Relaxed structures from a DFT study of As on Ru's site at the I1 stacking fault on (0001) in Ru (P63/mmc)

They can include metastable forms and reference structures, such as a clean host or a free molecule. Learned potentials proposed many of the starting structures, and made any amorphous part.

A guest at one site (AsRu131), relaxed in r2SCAN:
132
Lattice="8.1128 -4.6839 0 0 9.3679 0 -1.3521 0.7807 23.4827" pbc="T T T"
Ru 6.768 -3.907 2.107
Ru 2.709 -1.564 2.105
Ru 5.417 -1.566 2.107
Ru 1.357 0.778 2.119
Ru 4.061 0.778 2.105
Ru 6.768 0.777 2.11
Ru 0.007 3.118 2.107
Ru 2.711 3.119 2.104
Ru 5.413 3.118 2.108
Ru 1.358 5.463 2.108
Ru 4.063 5.46 2.11
Ru 0.007 7.802 2.104
Ru 4.061 -2.344 4.244
Ru 0.006 -0.003 4.244
Ru 2.71 -0.003 4.243
Ru 5.413 -0.003 4.244
Ru 1.358 2.338 4.244
Ru 6.766 2.339 4.245
Ru 0.007 4.681 4.244
Ru 2.71 4.681 4.245
Ru 5.415 4.68 4.244
Ru 6.766 -2.345 4.25
Ru 4.061 2.339 4.254
Ru 1.358 7.023 4.254
Ru 6.767 -3.907 6.374
Ru 2.711 -1.563 6.376
Ru 5.417 -1.566 6.381
Ru 1.358 0.777 6.383
Ru 4.061 0.776 6.376
Ru 6.766 0.777 6.374
Ru 0.007 3.119 6.374
Ru 2.707 3.119 6.374
Ru 5.411 3.117 6.381
Ru 1.358 5.466 6.381
Ru 4.062 5.461 6.374
Ru 0.004 7.806 6.374
Ru 4.062 -2.344 8.48
Ru 6.767 -2.346 8.49
Ru 2.708 -0.002 8.481
Ru 5.413 -0.004 8.48
Ru 1.357 2.342 8.483
Ru 4.059 2.34 8.489
Ru 6.764 2.339 8.479
Ru 0.006 4.68 8.478
Ru 2.709 4.682 8.479
Ru 5.415 4.68 8.478
Ru 1.355 7.025 8.489
Ru 0.002 9.364 8.483
Ru 5.409 -1.561 10.656
As 1.352 0.781 10.656
Ru 4.132 0.782 10.658
Ru 6.76 0.779 10.656
Ru 5.409 3.123 10.656
Ru -0.037 3.189 10.655
Ru 2.744 3.192 10.656
Ru 1.352 5.465 10.656
Ru 4.058 5.467 10.656
Ru 6.685 5.463 10.655
Ru -0.04 7.737 10.656
Ru 2.741 7.74 10.658
Ru 5.404 -3.119 12.833
Ru 4.05 -0.777 12.823
Ru 6.755 -0.779 12.833
Ru -0.003 1.563 12.832
Ru 2.702 1.565 12.829
Ru 5.402 1.565 12.835
Ru 1.349 3.904 12.824
Ru 4.053 3.906 12.834
Ru 6.758 3.906 12.824
Ru -0.004 6.247 12.834
Ru 2.698 6.249 12.835
Ru 1.348 8.587 12.829
Ru 6.756 -3.898 14.936
Ru 2.698 -1.557 14.939
Ru 5.4 -1.557 14.932
Ru 1.346 0.784 14.93
Ru 4.05 0.784 14.939
Ru 6.755 0.784 14.938
Ru -0.007 3.125 14.936
Ru 2.7 3.123 14.939
Ru 5.406 3.128 14.932
Ru 1.346 5.464 14.932
Ru 4.051 5.468 14.938
Ru -0.002 7.81 14.939
Ru 5.404 -3.119 17.068
Ru 1.346 -0.777 17.068
Ru 4.051 -0.778 17.062
Ru 6.756 -0.779 17.068
Ru -0.006 1.565 17.069
Ru 2.698 1.565 17.068
Ru 5.402 1.565 17.069
Ru 1.347 3.906 17.059
Ru 4.051 3.907 17.068
Ru 6.756 3.907 17.059
Ru -0.006 6.248 17.068
Ru 2.698 6.249 17.069
Ru 6.756 -3.9 19.208
Ru 2.697 -1.557 19.206
Ru 5.4 -1.556 19.206
Ru 1.347 0.784 19.194
Ru 4.049 0.785 19.206
Ru 6.755 0.785 19.202
Ru -0.005 3.126 19.208
Ru 2.698 3.127 19.209
Ru 5.404 3.127 19.205
Ru 1.346 5.466 19.205
Ru 4.05 5.468 19.202
Ru -0.007 7.81 19.209
Ru 5.407 -3.122 21.332
Ru 1.35 -0.779 21.336
Ru 4.054 -0.779 21.334
Ru 6.759 -0.78 21.332
Ru -0.001 1.562 21.336
Ru 2.702 1.562 21.336
Ru 5.406 1.562 21.335
Ru 1.35 3.904 21.333
Ru 4.054 3.904 21.333
Ru 6.759 3.904 21.333
Ru -0.002 6.247 21.333
Ru 2.702 6.247 21.335
Ru 2.706 -1.562 23.464
Ru 5.411 -1.563 23.461
Ru -1.349 0.78 23.459
Ru 1.353 0.78 23.46
Ru 4.058 0.78 23.464
Ru 0.002 3.121 23.459
Ru 2.706 3.122 23.463
Ru 5.411 3.122 23.463
Ru -1.35 5.462 23.46
Ru 1.354 5.463 23.463
Ru 4.059 5.464 23.46
Ru 0.002 7.806 23.463

A guest at one site (AsRu131), relaxed in r2SCAN:
132
Lattice="8.1128 -4.6839 0 0 9.3679 0 -1.3521 0.7807 23.4827" pbc="T T T"
Ru 6.771 -3.908 2.115
Ru 2.711 -1.565 2.102
Ru 5.416 -1.565 2.103
Ru 1.359 0.776 2.108
Ru 4.061 0.778 2.114
Ru 6.768 0.776 2.103
Ru 0.005 3.119 2.108
Ru 2.712 3.12 2.108
Ru 5.415 3.118 2.102
Ru 1.361 5.458 2.115
Ru 4.063 5.461 2.102
Ru 0.007 7.803 2.102
Ru 6.762 -2.347 4.236
Ru 2.713 -0.007 4.238
Ru 5.412 -0.002 4.248
Ru 4.067 2.338 4.238
Ru 6.766 2.34 4.24
Ru 0.005 4.685 4.236
Ru 2.711 4.684 4.236
Ru 5.415 4.681 4.248
Ru 1.358 7.022 4.248
Ru 4.061 7.022 4.24
Ru 0.003 9.362 4.236
Ru 1.359 2.338 4.26
Ru 0.005 3.12 6.349
Ru 6.767 -3.906 6.372
Ru 2.712 -1.566 6.374
Ru 5.412 -1.565 6.373
Ru 1.354 0.776 6.355
Ru 4.06 0.778 6.371
Ru 6.766 0.78 6.373
Ru 2.71 3.123 6.355
Ru 5.417 3.119 6.374
Ru 1.358 5.461 6.372
Ru 4.062 5.464 6.373
Ru 0.003 7.802 6.373
Ru 6.741 -2.359 8.489
Ru 4.061 -2.344 8.485
Ru 2.733 -0.016 8.491
Ru 5.415 -0.004 8.48
As 1.356 2.34 8.54
Ru 4.084 2.325 8.491
Ru 6.765 2.339 8.485
Ru 0.005 4.709 8.489
Ru 2.708 4.712 8.488
Ru 5.411 4.68 8.481
Ru 1.357 7.026 8.481
Ru -0.023 9.35 8.488
Ru 6.762 -3.904 10.657
Ru 5.418 -1.548 10.661
Ru 1.346 0.722 10.7
Ru 4.058 0.78 10.659
Ru 6.754 0.766 10.661
Ru -0.043 3.148 10.705
Ru 5.396 3.132 10.662
Ru 2.752 3.157 10.7
Ru 1.354 5.464 10.657
Ru 4.058 5.452 10.66
Ru 0.012 7.812 10.66
Ru 2.69 7.812 10.662
Ru 1.348 -0.776 12.812
Ru 4.055 -0.777 12.832
Ru 6.76 -0.781 12.811
Ru -0.006 1.561 12.83
Ru 2.702 1.563 12.828
Ru 5.405 1.561 12.832
Ru 1.349 3.909 12.83
Ru 4.051 3.905 12.812
Ru 6.755 3.906 12.833
Ru 2.699 6.249 12.833
Ru 5.403 6.245 12.832
Ru -0.002 6.251 12.832
Ru 6.758 -3.898 14.929
Ru 2.697 -1.557 14.936
Ru 5.405 -1.56 14.932
Ru 1.348 0.787 14.942
Ru 4.048 0.786 14.93
Ru 6.758 0.783 14.932
Ru -0.006 3.126 14.944
Ru 2.697 3.123 14.942
Ru 5.402 3.127 14.936
Ru 1.347 5.465 14.929
Ru 4.051 5.468 14.934
Ru -0.005 7.809 14.934
Ru 5.403 -3.12 17.071
Ru 1.346 -0.778 17.064
Ru 4.053 -0.777 17.067
Ru 6.756 -0.778 17.065
Ru -0.007 1.564 17.069
Ru 2.7 1.564 17.072
Ru 5.404 1.562 17.067
Ru 1.346 3.908 17.069
Ru 4.051 3.907 17.064
Ru 6.754 3.907 17.067
Ru -0.005 6.249 17.071
Ru 2.697 6.249 17.067
Ru 2.697 -1.557 19.207
Ru 5.402 -1.558 19.204
Ru 1.345 0.784 19.205
Ru 4.049 0.785 19.201
Ru 6.755 0.785 19.204
Ru -0.006 3.126 19.211
Ru 2.698 3.127 19.205
Ru 5.401 3.126 19.207
Ru 1.346 5.47 19.201
Ru 4.05 5.468 19.205
Ru 6.753 5.467 19.201
Ru -0.006 7.81 19.205
Ru 5.408 -3.122 21.334
Ru 1.35 -0.779 21.33
Ru 4.055 -0.779 21.334
Ru 6.761 -0.781 21.327
Ru -0.003 1.562 21.33
Ru 2.703 1.562 21.335
Ru 5.406 1.562 21.334
Ru 1.351 3.906 21.33
Ru 4.054 3.904 21.33
Ru 6.759 3.906 21.334
Ru -0.001 6.245 21.334
Ru 2.701 6.246 21.334
Ru 2.706 -1.563 23.461
Ru 5.413 -1.563 23.457
Ru -1.351 0.782 23.455
Ru 1.354 0.781 23.459
Ru 4.056 0.781 23.459
Ru 0.003 3.121 23.473
Ru 2.705 3.121 23.459
Ru 5.411 3.122 23.461
Ru -1.348 5.462 23.457
Ru 1.352 5.463 23.455
Ru 4.06 5.464 23.46
Ru 0.003 7.803 23.46

A guest at one site (AsRu131), relaxed in r2SCAN:
132
Lattice="8.1128 -4.6839 0 0 9.3679 0 -1.3521 0.7807 23.4827" pbc="T T T"
Ru 5.416 -1.566 2.107
Ru 1.359 0.777 2.123
Ru 4.068 0.777 2.103
Ru 6.768 0.776 2.1
Ru 0.005 3.123 2.103
Ru 2.714 3.123 2.1
Ru 5.415 3.118 2.107
Ru 1.36 5.462 2.107
Ru 4.065 5.46 2.1
Ru 6.763 5.46 2.103
Ru 0.005 7.798 2.1
Ru 2.713 7.798 2.103
Ru 4.065 -2.347 4.243
Ru 6.762 -2.343 4.241
Ru 2.715 -0.006 4.22
Ru 5.417 -0.005 4.243
Ru 1.361 2.343 4.219
Ru 4.066 2.342 4.241
Ru 6.765 2.336 4.242
Ru 0.006 4.683 4.241
Ru 2.711 4.683 4.242
Ru 5.413 4.679 4.241
Ru 1.357 7.018 4.241
Ru 0.003 9.36 4.219
Ru 5.411 -1.563 6.38
As 1.355 0.779 6.376
Ru 4.09 0.791 6.38
Ru 6.767 0.777 6.381
Ru -0.019 3.135 6.378
Ru 2.736 3.135 6.378
Ru 5.418 3.121 6.379
Ru 1.358 5.457 6.379
Ru 4.063 5.461 6.381
Ru 6.741 5.475 6.378
Ru 0.005 7.773 6.378
Ru 2.712 7.773 6.38
Ru 4.064 -2.344 8.491
Ru 6.76 -2.341 8.493
Ru 2.708 -0.002 8.511
Ru 5.414 -0.005 8.491
Ru 1.359 2.343 8.511
Ru 4.066 2.344 8.491
Ru 6.762 2.339 8.491
Ru 0.005 4.684 8.491
Ru 2.708 4.684 8.491
Ru 5.411 4.679 8.491
Ru 1.355 7.017 8.491
Ru 0.003 9.362 8.511
Ru 1.35 0.782 10.627
Ru 2.72 -1.556 10.664
Ru 5.402 -1.558 10.655
Ru 4.059 0.765 10.664
Ru 6.761 0.783 10.666
Ru 0.012 3.137 10.666
Ru 2.693 3.135 10.665
Ru 5.415 3.128 10.653
Ru 6.755 5.447 10.666
Ru 1.351 5.457 10.653
Ru 4.055 5.463 10.666
Ru -0.016 7.81 10.665
Ru 5.405 -3.12 12.828
Ru 1.348 -0.777 12.832
Ru 4.052 -0.778 12.829
Ru 6.757 -0.778 12.828
Ru -0.005 1.564 12.832
Ru 2.699 1.563 12.832
Ru 5.401 1.566 12.829
Ru 1.349 3.906 12.83
Ru 4.053 3.904 12.828
Ru 6.757 3.905 12.83
Ru -0.003 6.248 12.828
Ru 2.697 6.249 12.829
Ru 6.756 -3.898 14.938
Ru 2.697 -1.558 14.938
Ru 5.405 -1.559 14.934
Ru 1.345 0.785 14.929
Ru 4.05 0.785 14.938
Ru 6.754 0.785 14.935
Ru -0.007 3.124 14.938
Ru 2.699 3.125 14.938
Ru 5.401 3.125 14.935
Ru 1.346 5.47 14.935
Ru 4.049 5.468 14.935
Ru -0.005 7.81 14.938
Ru 5.402 -3.119 17.066
Ru 1.346 -0.776 17.068
Ru 4.051 -0.777 17.065
Ru 6.754 -0.776 17.066
Ru -0.003 1.563 17.073
Ru 2.697 1.564 17.068
Ru 5.404 1.564 17.067
Ru 1.346 3.908 17.064
Ru 4.05 3.907 17.066
Ru 6.754 3.907 17.064
Ru -0.007 6.249 17.066
Ru 2.7 6.248 17.067
Ru 6.756 -3.899 19.203
Ru 2.696 -1.557 19.205
Ru 5.402 -1.557 19.203
Ru 1.345 0.785 19.2
Ru 4.049 0.785 19.205
Ru 6.755 0.785 19.206
Ru -0.006 3.125 19.203
Ru 2.698 3.126 19.206
Ru 5.401 3.127 19.203
Ru 1.345 5.469 19.203
Ru 4.05 5.468 19.206
Ru -0.006 7.81 19.206
Ru 5.407 -3.122 21.329
Ru 1.349 -0.778 21.331
Ru 4.056 -0.78 21.332
Ru 6.76 -0.779 21.329
Ru -0.001 1.562 21.344
Ru 2.7 1.562 21.331
Ru 5.406 1.563 21.334
Ru 1.35 3.904 21.329
Ru 4.053 3.904 21.333
Ru 6.759 3.905 21.329
Ru -0.003 6.248 21.333
Ru 2.702 6.247 21.334
Ru 2.706 -1.562 23.457
Ru 5.413 -1.564 23.464
Ru -1.35 0.78 23.461
Ru 1.354 0.78 23.461
Ru 4.058 0.78 23.457
Ru 0.002 3.121 23.461
Ru 2.705 3.119 23.466
Ru 5.411 3.121 23.457
Ru -1.35 5.463 23.458
Ru 1.355 5.464 23.457
Ru 4.059 5.464 23.458
Ru 0.003 7.808 23.466

A guest at one site (AsRu131), relaxed in r2SCAN:
132
Lattice="8.1128 -4.6839 0 0 9.3679 0 -1.3521 0.7807 23.4827" pbc="T T T"
Ru 5.413 -1.564 2.108
As 1.355 0.779 2.113
Ru 4.096 0.79 2.109
Ru 6.768 0.776 2.108
Ru -0.02 3.137 2.107
Ru 2.741 3.139 2.108
Ru 5.421 3.12 2.108
Ru 1.36 5.456 2.108
Ru 4.064 5.461 2.108
Ru 6.739 5.475 2.107
Ru 0.005 7.767 2.108
Ru 2.716 7.768 2.109
Ru 4.065 -2.346 4.254
Ru 6.764 -2.344 4.252
Ru 2.718 -0.008 4.275
Ru 5.417 -0.005 4.254
Ru 1.362 2.344 4.272
Ru 4.065 2.34 4.252
Ru 6.766 2.337 4.253
Ru 0.008 4.681 4.253
Ru 2.711 4.682 4.253
Ru 5.415 4.678 4.253
Ru 1.358 7.019 4.252
Ru 0.003 9.358 4.272
Ru 6.764 -3.905 6.386
Ru 5.416 -1.565 6.38
Ru 1.357 0.778 6.37
Ru 4.066 0.78 6.388
Ru 6.767 0.777 6.388
Ru 0.003 3.12 6.386
Ru 2.713 3.12 6.389
Ru 5.414 3.119 6.379
Ru 1.358 5.462 6.379
Ru 4.063 5.461 6.388
Ru 0.007 7.801 6.389
Ru 2.71 7.799 6.388
Ru 4.06 -2.343 8.491
Ru 6.767 -2.346 8.484
Ru 2.708 -0.002 8.489
Ru 5.412 -0.003 8.491
Ru 1.356 2.341 8.49
Ru 4.06 2.34 8.482
Ru 6.765 2.34 8.49
Ru 0.005 4.681 8.491
Ru 2.708 4.681 8.49
Ru 5.414 4.681 8.491
Ru 1.356 7.024 8.482
Ru 0.003 9.365 8.49
Ru 1.355 0.779 10.64
Ru 2.702 -1.558 10.662
Ru 5.412 -1.563 10.661
Ru 4.052 0.781 10.662
Ru 6.76 0.781 10.654
Ru 0.001 3.126 10.663
Ru 2.704 3.121 10.665
Ru 5.407 3.125 10.657
Ru 1.349 5.464 10.657
Ru 4.056 5.465 10.654
Ru 6.758 5.463 10.663
Ru 0.001 7.808 10.665
Ru 4.052 -0.778 12.825
Ru 6.756 -0.777 12.827
Ru -0.003 1.563 12.831
Ru 2.699 1.566 12.827
Ru 5.403 1.563 12.828
Ru 1.349 3.908 12.825
Ru 4.05 3.906 12.827
Ru 6.755 3.904 12.825
Ru -0.006 6.249 12.827
Ru 2.7 6.249 12.828
Ru 5.403 6.247 12.827
Ru 1.345 8.59 12.827
Ru 6.756 -3.899 14.93
Ru 2.697 -1.557 14.933
Ru 5.402 -1.558 14.932
Ru 1.344 0.785 14.928
Ru 4.049 0.785 14.933
Ru 6.754 0.784 14.933
Ru -0.006 3.124 14.93
Ru 2.697 3.125 14.934
Ru 5.402 3.126 14.932
Ru 1.346 5.469 14.932
Ru 4.05 5.469 14.933
Ru -0.006 7.811 14.934
Ru 5.403 -3.119 17.061
Ru 1.344 -0.775 17.062
Ru 4.052 -0.778 17.062
Ru 6.755 -0.778 17.061
Ru -0.006 1.565 17.08
Ru 2.695 1.565 17.062
Ru 5.402 1.565 17.067
Ru 1.346 3.906 17.059
Ru 4.048 3.907 17.064
Ru 6.755 3.907 17.059
Ru 2.698 6.249 17.067
Ru -0.007 6.251 17.064
Ru 6.754 -3.899 19.203
Ru 2.696 -1.557 19.2
Ru 5.402 -1.558 19.209
Ru 1.345 0.785 19.203
Ru 4.049 0.785 19.2
Ru 6.753 0.785 19.2
Ru -0.007 3.127 19.203
Ru 2.695 3.125 19.21
Ru 5.402 3.126 19.199
Ru 1.346 5.469 19.199
Ru 4.049 5.469 19.2
Ru -0.007 7.813 19.21
Ru 4.055 -0.78 21.334
Ru 6.757 -0.777 21.325
Ru -0.003 1.563 21.344
Ru 2.706 1.564 21.327
Ru 5.406 1.562 21.327
Ru 1.353 3.907 21.325
Ru 4.053 3.904 21.333
Ru 6.758 3.901 21.325
Ru -0.002 6.248 21.333
Ru 2.702 6.247 21.327
Ru 5.403 6.246 21.325
Ru 1.351 8.585 21.327
Ru 1.358 0.777 23.437
Ru 0.004 3.127 23.437
Ru 6.759 5.459 23.437
Ru 2.709 -1.563 23.456
Ru 5.408 -1.561 23.455
Ru 4.06 0.778 23.456
Ru 2.71 3.123 23.457
Ru 5.408 3.12 23.455
Ru -1.349 5.466 23.455
Ru 1.354 5.466 23.455
Ru 4.057 5.461 23.455
Ru 0.002 7.802 23.457

A guest at one site (AsRu131), relaxed in r2SCAN:
132
Lattice="8.1128 -4.6839 0 0 9.3679 0 -1.3521 0.7807 23.4827" pbc="T T T"
Ru 6.764 -3.905 2.131
Ru 2.716 -1.568 2.114
Ru 5.414 -1.566 2.113
Ru 1.366 0.782 2.134
Ru 4.065 0.778 2.114
Ru 6.769 0.774 2.114
Ru 0.008 3.123 2.113
Ru 2.714 3.119 2.114
Ru 5.412 3.116 2.113
Ru 1.359 5.458 2.114
Ru 4.063 5.462 2.113
Ru 0.006 7.794 2.134
Ru 4.062 -2.345 4.248
Ru 0.006 -0.004 4.233
Ru 4.064 2.339 4.248
Ru 0.006 4.679 4.248
Ru 6.766 -2.343 4.253
Ru 2.715 -0.004 4.256
Ru 5.414 -0.004 4.254
Ru 1.359 2.342 4.256
Ru 6.764 2.336 4.256
Ru 2.71 4.681 4.254
Ru 5.412 4.68 4.253
Ru 1.361 7.018 4.256
Ru 6.767 -3.907 6.382
Ru 2.711 -1.565 6.378
Ru 5.415 -1.565 6.383
Ru 1.358 0.777 6.382
Ru 4.063 0.777 6.384
Ru 6.766 0.776 6.384
Ru 0.007 3.116 6.376
Ru 2.711 3.12 6.384
Ru 5.417 3.12 6.376
Ru 1.359 5.461 6.384
Ru 4.063 5.46 6.383
Ru 0.006 7.804 6.382
Ru 4.059 -2.343 8.489
Ru 6.767 -2.346 8.49
Ru 0.004 -0.003 8.477
Ru 2.709 -0.001 8.489
Ru 5.414 -0.003 8.487
Ru 1.356 2.34 8.49
Ru 4.063 2.34 8.488
Ru 6.764 2.339 8.49
Ru 0.005 4.679 8.488
Ru 2.71 4.681 8.487
Ru 5.415 4.681 8.49
Ru 1.356 7.022 8.489
Ru 6.762 -3.904 10.666
Ru 2.708 -1.563 10.657
Ru 5.408 -1.564 10.655
Ru 1.353 0.785 10.658
Ru 4.054 0.781 10.657
Ru 6.761 0.785 10.655
Ru 0.004 3.121 10.656
Ru 2.701 3.12 10.655
Ru 5.412 3.12 10.656
Ru 1.351 5.466 10.657
Ru 4.058 5.467 10.655
Ru -0.003 7.804 10.658
Ru 5.407 -3.122 12.823
Ru 1.347 -0.778 12.825
Ru 4.052 -0.778 12.827
Ru 6.756 -0.777 12.827
Ru -0.004 1.564 12.823
Ru 2.699 1.563 12.826
Ru 5.405 1.564 12.827
Ru 1.348 3.905 12.827
Ru 4.051 3.905 12.827
Ru 6.756 3.905 12.823
Ru -0.005 6.249 12.826
Ru 2.7 6.247 12.827
Ru 6.756 -3.9 14.943
Ru 2.696 -1.557 14.93
Ru 5.404 -1.559 14.927
Ru 1.345 0.784 14.929
Ru 4.051 0.784 14.933
Ru 6.755 0.782 14.931
Ru -0.007 3.125 14.929
Ru 2.7 3.127 14.931
Ru 5.402 3.128 14.929
Ru 1.347 5.468 14.933
Ru 4.052 5.468 14.927
Ru -0.006 7.811 14.929
Ru 5.402 -3.119 17.065
Ru 1.344 -0.776 17.069
Ru 4.051 -0.776 17.061
Ru 6.754 -0.78 17.07
Ru -0.005 1.565 17.064
Ru 2.697 1.565 17.061
Ru 5.402 1.565 17.06
Ru 1.346 3.908 17.06
Ru 4.052 3.908 17.07
Ru 6.755 3.906 17.064
Ru 2.698 6.248 17.061
Ru -0.007 6.25 17.061
Ru 6.753 -3.899 19.217
Ru 2.695 -1.556 19.204
Ru 5.4 -1.552 19.198
Ru 1.349 0.784 19.198
Ru 4.048 0.785 19.197
Ru 6.753 0.783 19.205
Ru -0.006 3.131 19.197
Ru 2.698 3.128 19.205
Ru 5.399 3.123 19.197
Ru 1.344 5.469 19.197
Ru 4.044 5.467 19.198
Ru -0.004 7.808 19.198
Ru 5.403 -3.119 21.308
Ru 1.352 -0.78 21.329
Ru 4.05 -0.777 21.327
Ru 6.759 -0.775 21.329
Ru -0.001 1.568 21.308
Ru 2.703 1.564 21.328
Ru 5.404 1.56 21.327
Ru 1.351 3.907 21.327
Ru 4.051 3.902 21.329
Ru 6.755 3.901 21.308
Ru -0.003 6.245 21.328
Ru 2.698 6.249 21.327
Ru 2.709 -1.564 23.462
Ru 5.408 -1.53 23.459
As -1.346 0.777 23.475
Ru 1.382 0.767 23.462
Ru 4.059 0.78 23.463
Ru 2.702 3.12 23.461
Ru 5.383 3.104 23.462
Ru 0.003 3.155 23.462
Ru 4.029 5.45 23.459
Ru -1.351 5.468 23.461
Ru 1.354 5.463 23.463
Ru 0.027 7.788 23.462
